Relaxed crystal structures

SrCa3La2Sb2O12 (P1), relaxed in HSE06:
{"group": "P1", "cell": {"a": 5.708, "b": 5.908, "c": 8.211, "alpha": 90.03, "beta": 90.1, "gamma": 90.1}, "sites": [["Sr", "1a", 0.0007, -0.0004, 0.002], ["Ca", "1a", 0.4883, 0.9564, 0.7495], ["Ca", "1a", 0.5006, 0.4049, 0.5019], ["Ca", "1a", 0.9867, 0.4475, 0.2535], ["La", "1a", 0.4715, 0.5041, -0.0005], ["La", "1a", 0.9744, 0.8979, 0.4977], ["Sb", "1a", 0.4856, 0.9543, 0.254], ["Sb", "1a", 0.99, 0.4511, 0.7478], ["O", "1a", 0.1011, 0.496, 0.5209], ["O", "1a", 0.1753, 0.724, 0.8095], ["O", "1a", 0.2052, 0.767, 0.2119], ["O", "1a", 0.2705, 0.2703, 0.8046], ["O", "1a", 0.3158, 0.2366, 0.1908], ["O", "1a", 0.379, 1.0072, 0.4816], ["O", "1a", 0.5773, 0.9054, 0.0231], ["O", "1a", 0.6666, 0.6768, 0.3174], ["O", "1a", 0.712, 0.638, 0.6944], ["O", "1a", 0.7708, 0.1324, 0.3026], ["O", "1a", 0.8152, 0.172, 0.6875], ["O", "1a", 0.8772, 0.4192, 0.9779]]}

Sr4Zr3TiO12 (P21), relaxed in HSE06:
{"group": "P2_1", "cell": {"a": 8.102, "b": 8.142, "c": 8.095, "beta": 90.14}, "sites": [["Ti", "2a", -0.0016, 0.0166, -0.0027], ["Zr", "2a", 0.5006, 0, 0], ["Zr", "2a", -0.0002, 0.0005, 0.4992], ["Zr", "2a", 0.5003, 0.0018, 0.5001], ["Sr", "2a", 0.2436, 0.2517, 0.2309], ["Sr", "2a", 0.7642, 0.2541, 0.744], ["Sr", "2a", 0.2586, 0.2523, 0.7488], ["Sr", "2a", 0.7676, 0.2536, 0.2355], ["O", "2a", 0.5135, 0.2492, 0.0513], ["O", "2a", 0.0424, 0.2498, 0.5262], ["O", "2a", 0.9791, 0.2377, 0.9823], ["O", "2a", 0.446, 0.2512, 0.4633], ["O", "2a", 0.4785, 0.9509, 0.249], ["O", "2a", 0.4776, 0.5504, 0.2489], ["O", "2a", 0.2492, 0.9522, 0.5247], ["O", "2a", 0.2487, 0.5497, 0.5258], ["O", "2a", 0.9772, 0.9752, 0.759], ["O", "2a", 0.976, 0.5178, 0.7596], ["O", "2a", 0.7593, 0.9754, 0.0217], ["O", "2a", 0.7591, 0.5151, 0.0226]]}
